Relaxed structures: Immm Li2PdO2(001) on R-3m CdCl2(0001)

7 cells of Li2PdO2(001) on 6 of CdCl2(0001), with [010] along [1-210]; the film is strained by +2.9% and −4.6% in the plane and +1.8% along its normal. The learned potential PET-MAD placed the film on the substrate, for up to three pairs of terminations. DFT then relaxed up to 6 Å on each side of the interface, with the rest of the substrate held and the rest of the film rigid, and the same atoms of each slab alone.

The interface (24 Cd, 48 Cl, 70 Li, 70 O and 35 Pd atoms), relaxed in r2SCAN+rVV10:
247
Lattice="3.8401 0 0 0 19.9539 0 0 0 60.48" pbc="T T F"
Cl 1.917 1.107 7.937
Cl 3.837 4.432 7.937
Cl 1.917 7.758 7.937
Cl 3.837 11.084 7.937
Cl 1.917 14.409 7.937
Cl 3.837 17.735 7.937
Cd 3.838 -0.001 9.38
Cd 1.918 3.325 9.38
Cd 3.838 6.651 9.38
Cd 1.918 9.976 9.38
Cd 3.838 13.302 9.38
Cd 1.918 16.627 9.38
Cl 3.838 2.217 10.816
Cl 1.918 5.542 10.816
Cl 3.838 8.868 10.816
Cl 1.918 12.194 10.816
Cl 3.838 15.519 10.816
Cl 1.918 18.845 10.816
Cl 0 0 13.778
Cl 1.92 3.326 13.778
Cl 0 6.651 13.778
Cl 1.92 9.977 13.778
Cl 0 13.303 13.778
Cl 1.92 16.628 13.778
Cd 0 2.217 15.217
Cd 1.92 5.543 15.217
Cd 0 8.868 15.217
Cd 1.92 12.194 15.217
Cd 0 15.52 15.217
Cd 1.92 18.845 15.217
Cl 1.92 1.109 16.656
Cl 0 4.434 16.656
Cl 1.92 7.76 16.656
Cl 0 11.086 16.656
Cl 1.92 14.411 16.656
Cl 0 17.737 16.656
Cl 0 2.217 19.57
Cl 1.92 5.543 19.57
Cl 0 8.868 19.57
Cl 1.92 12.194 19.57
Cl 0 15.52 19.57
Cl 1.92 18.845 19.57
Cd 1.92 1.109 21.009
Cd 0 4.434 21.009
Cd 1.92 7.76 21.009
Cd 0 11.086 21.009
Cd 1.92 14.411 21.009
Cd 0 17.737 21.009
Cl 0 0 22.448
Cl 1.92 3.326 22.448
Cl 0 6.651 22.448
Cl 1.92 9.977 22.448
Cl 0 13.303 22.448
Cl 1.92 16.628 22.448
Cl 1.897 1.096 25.339
Cl 0.016 4.448 25.332
Cl 1.899 7.791 25.344
Cl 0.018 11.114 25.372
Cl 1.901 14.409 25.388
Cl 0.013 17.718 25.366
Cd 1.901 3.332 26.746
Cd 0.015 6.678 26.76
Cd 1.9 10.005 26.794
Cd 0.02 13.315 26.833
Cd 1.896 16.622 26.811
Cd 0.011 19.946 26.77
Cl 3.771 2.225 28.179
Cl 1.984 5.562 28.18
Cl 3.767 8.894 28.218
Cl 1.979 18.849 28.218
Cl 1.991 12.208 28.264
Cl 3.767 15.53 28.261
Li 3.107 2.473 30.842
Li 2.632 5.308 30.842
Li 3.061 8.152 30.835
Li 2.735 11.01 30.827
Li 2.833 13.881 30.832
Li 3.036 16.746 30.821
Li 2.646 19.591 30.83
O 0.914 13.877 30.948
O 1.191 2.484 31.014
O 0.708 5.308 31.014
O 1.145 8.141 30.993
O 0.812 10.996 30.963
O 1.117 16.756 30.962
O 0.723 19.607 30.992
Pd 0.953 1.057 32.411
Pd 0.948 3.896 32.422
Pd 0.931 6.736 32.41
Pd 0.971 9.584 32.383
Pd 0.882 12.444 32.358
Pd 0.998 15.309 32.358
Pd 0.925 18.166 32.383
O 1.044 8.173 33.846
O 0.879 11.025 33.82
O 0.929 13.877 33.807
O 1.029 16.727 33.82
O 0.834 19.575 33.846
O 1.065 2.471 33.866
O 0.828 5.322 33.865
Li 2.932 2.474 34.287
Li 2.8 5.322 34.287
Li 2.92 8.17 34.28
Li 2.826 11.021 34.271
Li 2.855 13.876 34.267
Li 2.914 16.729 34.271
Li 2.803 19.579 34.28
Li 0.947 1.046 35.219
Li 0.945 3.898 35.225
Li 0.94 6.749 35.218
Li 0.954 9.6 35.203
Li 0.92 12.451 35.19
Li 0.965 15.3 35.191
Li 0.938 18.15 35.205
O 2.867 1.046 35.64
O 2.865 3.898 35.642
O 2.86 6.75 35.64
O 2.873 9.601 35.635
O 2.842 12.451 35.631
O 2.883 15.3 35.631
O 2.858 18.149 35.635
Pd 2.864 2.473 37.071
Pd 2.864 5.324 37.071
Pd 2.864 8.174 37.071
Pd 2.864 11.025 37.071
Pd 2.864 13.875 37.071
Pd 2.864 16.726 37.071
Pd 2.864 19.576 37.071
O 2.865 1.049 38.508
O 2.865 3.9 38.508
O 2.865 6.75 38.508
O 2.865 9.601 38.508
O 2.865 12.451 38.508
O 2.865 15.302 38.508
O 2.865 18.152 38.508
Li 0.943 1.048 38.93
Li 0.943 3.898 38.93
Li 0.943 6.749 38.93
Li 0.943 9.599 38.93
Li 0.943 12.45 38.93
Li 0.943 15.3 38.93
Li 0.943 18.151 38.93
Li 2.863 2.474 39.873
Li 2.863 5.324 39.873
Li 2.863 8.175 39.873
Li 2.863 11.025 39.873
Li 2.863 13.876 39.873
Li 2.863 16.726 39.873
Li 2.863 19.577 39.873
O 0.944 2.472 40.297
O 0.944 5.323 40.297
O 0.944 8.174 40.297
O 0.944 11.024 40.297
O 0.944 13.875 40.297
O 0.944 16.725 40.297
O 0.944 19.576 40.297
Pd 0.944 1.048 41.732
Pd 0.944 3.898 41.732
Pd 0.944 6.749 41.732
Pd 0.944 9.599 41.732
Pd 0.944 12.45 41.732
Pd 0.944 15.3 41.732
Pd 0.944 18.151 41.732
O 0.945 2.474 43.169
O 0.945 5.325 43.169
O 0.945 8.175 43.169
O 0.945 11.026 43.169
O 0.945 13.877 43.169
O 0.945 16.727 43.169
O 0.945 19.578 43.169
Li 2.863 2.473 43.591
Li 2.863 5.323 43.591
Li 2.863 8.174 43.591
Li 2.863 11.025 43.591
Li 2.863 13.875 43.591
Li 2.863 16.726 43.591
Li 2.863 19.576 43.591
Li 0.943 1.048 44.534
Li 0.943 3.899 44.534
Li 0.943 6.749 44.534
Li 0.943 9.6 44.534
Li 0.943 12.45 44.534
Li 0.943 15.301 44.534
Li 0.943 18.152 44.534
O 2.864 1.047 44.957
O 2.864 3.898 44.957
O 2.864 6.748 44.957
O 2.864 9.599 44.957
O 2.864 12.449 44.957
O 2.864 15.3 44.957
O 2.864 18.151 44.957
Pd 2.864 2.473 46.392
Pd 2.864 5.324 46.392
Pd 2.864 8.174 46.392
Pd 2.864 11.025 46.392
Pd 2.864 13.875 46.392
Pd 2.864 16.726 46.392
Pd 2.864 19.576 46.392
O 2.864 1.049 47.824
O 2.864 3.9 47.824
O 2.864 6.75 47.824
O 2.864 9.601 47.824
O 2.864 12.451 47.824
O 2.864 15.302 47.824
O 2.864 18.152 47.824
Li 0.943 1.049 48.253
Li 0.943 3.899 48.253
Li 0.943 6.75 48.253
Li 0.943 9.6 48.253
Li 0.943 12.451 48.253
Li 0.943 15.301 48.253
Li 0.943 18.152 48.253
Li 2.864 2.473 49.167
Li 2.864 5.323 49.167
Li 2.864 8.174 49.167
Li 2.864 11.024 49.167
Li 2.864 13.875 49.167
Li 2.864 16.725 49.167
Li 2.864 19.576 49.167
O 0.945 2.473 49.612
O 0.945 5.324 49.612
O 0.945 8.174 49.612
O 0.945 11.025 49.612
O 0.945 13.876 49.612
O 0.945 16.726 49.612
O 0.945 19.577 49.612
Pd 0.947 1.049 51.066
Pd 0.947 3.899 51.066
Pd 0.947 6.75 51.066
Pd 0.947 9.6 51.066
Pd 0.947 12.451 51.066
Pd 0.947 15.302 51.066
Pd 0.947 18.152 51.066
O 0.951 2.474 52.468
O 0.951 5.325 52.468
O 0.951 8.175 52.468
O 0.951 11.026 52.468
O 0.951 13.876 52.468
O 0.951 16.727 52.468
O 0.951 19.578 52.468
Li 2.871 2.467 52.552
Li 2.871 5.317 52.552
Li 2.871 8.168 52.552
Li 2.871 11.019 52.552
Li 2.871 13.869 52.552
Li 2.871 16.72 52.552
Li 2.871 19.57 52.552

The strained slab of Immm Li2PdO2(001) alone (70 Li, 70 O and 35 Pd atoms), relaxed in r2SCAN+rVV10:
175
Lattice="3.8401 0 0 0 19.9539 0 0 0 35.84" pbc="T T F"
Li 2.869 2.471 7.057
Li 2.851 5.322 7.057
Li 2.873 8.172 7.057
Li 2.867 11.023 7.057
Li 2.853 13.873 7.057
Li 2.861 16.724 7.057
Li 2.878 19.575 7.057
O 0.949 2.474 7.171
O 0.931 5.325 7.171
O 0.953 8.176 7.171
O 0.947 11.026 7.171
O 0.933 13.877 7.171
O 0.941 16.727 7.171
O 0.959 19.577 7.171
Pd 0.951 1.049 8.583
Pd 0.941 3.9 8.583
Pd 0.942 6.75 8.583
Pd 0.949 9.601 8.583
Pd 0.941 12.451 8.583
Pd 0.939 15.302 8.583
Pd 0.948 18.152 8.583
O 0.946 2.474 10.037
O 0.938 5.325 10.038
O 0.948 8.176 10.037
O 0.945 11.026 10.037
O 0.939 13.877 10.037
O 0.942 16.727 10.037
O 0.95 19.578 10.037
Li 2.866 2.474 10.477
Li 2.86 5.325 10.476
Li 2.867 8.176 10.476
Li 2.865 11.026 10.476
Li 2.861 13.877 10.476
Li 2.863 16.727 10.476
Li 2.869 19.578 10.476
Li 0.947 1.05 11.397
Li 0.942 3.9 11.397
Li 0.943 6.751 11.397
Li 0.946 9.601 11.398
Li 0.943 12.452 11.397
Li 0.942 15.302 11.398
Li 0.945 18.153 11.398
O 2.867 1.049 11.828
O 2.863 3.9 11.828
O 2.863 6.751 11.827
O 2.866 9.601 11.827
O 2.863 12.452 11.827
O 2.862 15.302 11.827
O 2.865 18.153 11.827
Pd 2.864 2.475 13.261
Pd 2.864 5.325 13.261
Pd 2.864 8.176 13.261
Pd 2.864 11.027 13.261
Pd 2.864 13.877 13.261
Pd 2.864 16.728 13.261
Pd 2.864 19.578 13.261
O 2.865 1.051 14.698
O 2.865 3.901 14.698
O 2.865 6.752 14.698
O 2.865 9.603 14.698
O 2.865 12.453 14.698
O 2.865 15.304 14.698
O 2.865 18.154 14.698
Li 0.943 1.05 15.12
Li 0.943 3.9 15.12
Li 0.943 6.751 15.12
Li 0.943 9.601 15.12
Li 0.943 12.452 15.12
Li 0.943 15.302 15.12
Li 0.943 18.153 15.12
Li 2.863 2.476 16.063
Li 2.863 5.326 16.063
Li 2.863 8.177 16.063
Li 2.863 11.027 16.063
Li 2.863 13.878 16.063
Li 2.863 16.728 16.063
Li 2.863 19.579 16.063
O 0.944 2.474 16.487
O 0.944 5.325 16.487
O 0.944 8.175 16.487
O 0.944 11.026 16.487
O 0.944 13.877 16.487
O 0.944 16.727 16.487
O 0.944 19.578 16.487
Pd 0.944 1.05 17.922
Pd 0.944 3.9 17.922
Pd 0.944 6.751 17.922
Pd 0.944 9.601 17.922
Pd 0.944 12.452 17.922
Pd 0.944 15.303 17.922
Pd 0.944 18.153 17.922
O 0.945 2.476 19.359
O 0.945 5.327 19.359
O 0.945 8.177 19.359
O 0.945 11.028 19.359
O 0.945 13.879 19.359
O 0.945 16.729 19.359
O 0.945 19.58 19.359
Li 2.863 2.475 19.781
Li 2.863 5.325 19.781
Li 2.863 8.176 19.781
Li 2.863 11.027 19.781
Li 2.863 13.877 19.781
Li 2.863 16.728 19.781
Li 2.863 19.578 19.781
Li 0.943 1.05 20.724
Li 0.943 3.901 20.724
Li 0.943 6.751 20.724
Li 0.943 9.602 20.724
Li 0.943 12.453 20.724
Li 0.943 15.303 20.724
Li 0.943 18.154 20.724
O 2.864 1.049 21.148
O 2.864 3.9 21.148
O 2.864 6.75 21.148
O 2.864 9.601 21.148
O 2.864 12.451 21.148
O 2.864 15.302 21.148
O 2.864 18.152 21.148
Pd 2.864 2.475 22.582
Pd 2.864 5.325 22.582
Pd 2.864 8.176 22.582
Pd 2.864 11.027 22.582
Pd 2.864 13.877 22.582
Pd 2.864 16.728 22.582
Pd 2.864 19.578 22.582
O 2.864 1.051 24.014
O 2.864 3.901 24.014
O 2.864 6.752 24.014
O 2.864 9.603 24.014
O 2.864 12.453 24.014
O 2.864 15.304 24.014
O 2.864 18.154 24.014
Li 0.943 1.051 24.444
Li 0.943 3.901 24.444
Li 0.943 6.752 24.444
Li 0.943 9.602 24.444
Li 0.943 12.453 24.444
Li 0.943 15.303 24.444
Li 0.943 18.154 24.444
Li 2.863 2.474 25.357
Li 2.863 5.325 25.357
Li 2.863 8.176 25.357
Li 2.863 11.026 25.357
Li 2.863 13.877 25.357
Li 2.863 16.727 25.357
Li 2.863 19.578 25.357
O 0.945 2.475 25.802
O 0.945 5.326 25.802
O 0.945 8.176 25.802
O 0.945 11.027 25.802
O 0.945 13.877 25.802
O 0.945 16.728 25.802
O 0.945 19.579 25.802
Pd 0.947 1.051 27.256
Pd 0.947 3.901 27.256
Pd 0.947 6.752 27.256
Pd 0.947 9.602 27.256
Pd 0.947 12.453 27.256
Pd 0.947 15.303 27.256
Pd 0.947 18.154 27.256
O 0.951 2.476 28.658
Li 2.871 2.469 28.742
O 0.951 5.327 28.658
Li 2.871 5.319 28.742
O 0.951 8.177 28.658
Li 2.871 8.17 28.742
O 0.951 11.028 28.658
Li 2.871 11.021 28.742
O 0.951 13.878 28.658
Li 2.871 13.871 28.742
O 0.951 16.729 28.658
Li 2.871 16.722 28.742
O 0.951 19.579 28.658
Li 2.871 19.572 28.742
